Relaxed structures: F-43m GaP(110) on Fd-3m Si(110)

1 cell of GaP(110) on 1 of Si(110), with [1-10] along [1-10]; the film is strained by −0.1% and −0.1% in the plane and +0.2% along its normal. The learned potential PET-MAD placed the film on the substrate, for up to three pairs of terminations. DFT then relaxed up to 6 Å on each side of the interface, with the rest of the substrate held and the rest of the film rigid, and the same atoms of each slab alone.

The strained slab of F-43m GaP(110) alone (10 Ga and 10 P atoms), relaxed in r2SCAN+rVV10:
20
Lattice="3.8403 0 0 0 5.431 0 0 0 30.72" pbc="T T F"
P 3.822 1.733 6.507
Ga 1.901 0.597 7.106
Ga 3.827 2.932 8.557
P 1.906 4.29 8.644
P 3.824 1.596 10.535
Ga 1.904 0.229 10.575
Ga 3.821 2.928 12.473
P 1.9 4.286 12.473
Ga 1.9 0.213 14.398
P 3.821 1.571 14.398
Ga 3.821 2.928 16.323
P 1.9 4.286 16.323
Ga 1.9 0.213 18.247
P 3.821 1.571 18.247
Ga 3.824 2.944 20.146
P 1.903 4.311 20.185
P 3.826 1.573 22.077
Ga 1.907 0.216 22.163
Ga 3.821 3.312 23.614
P 1.902 4.448 24.213
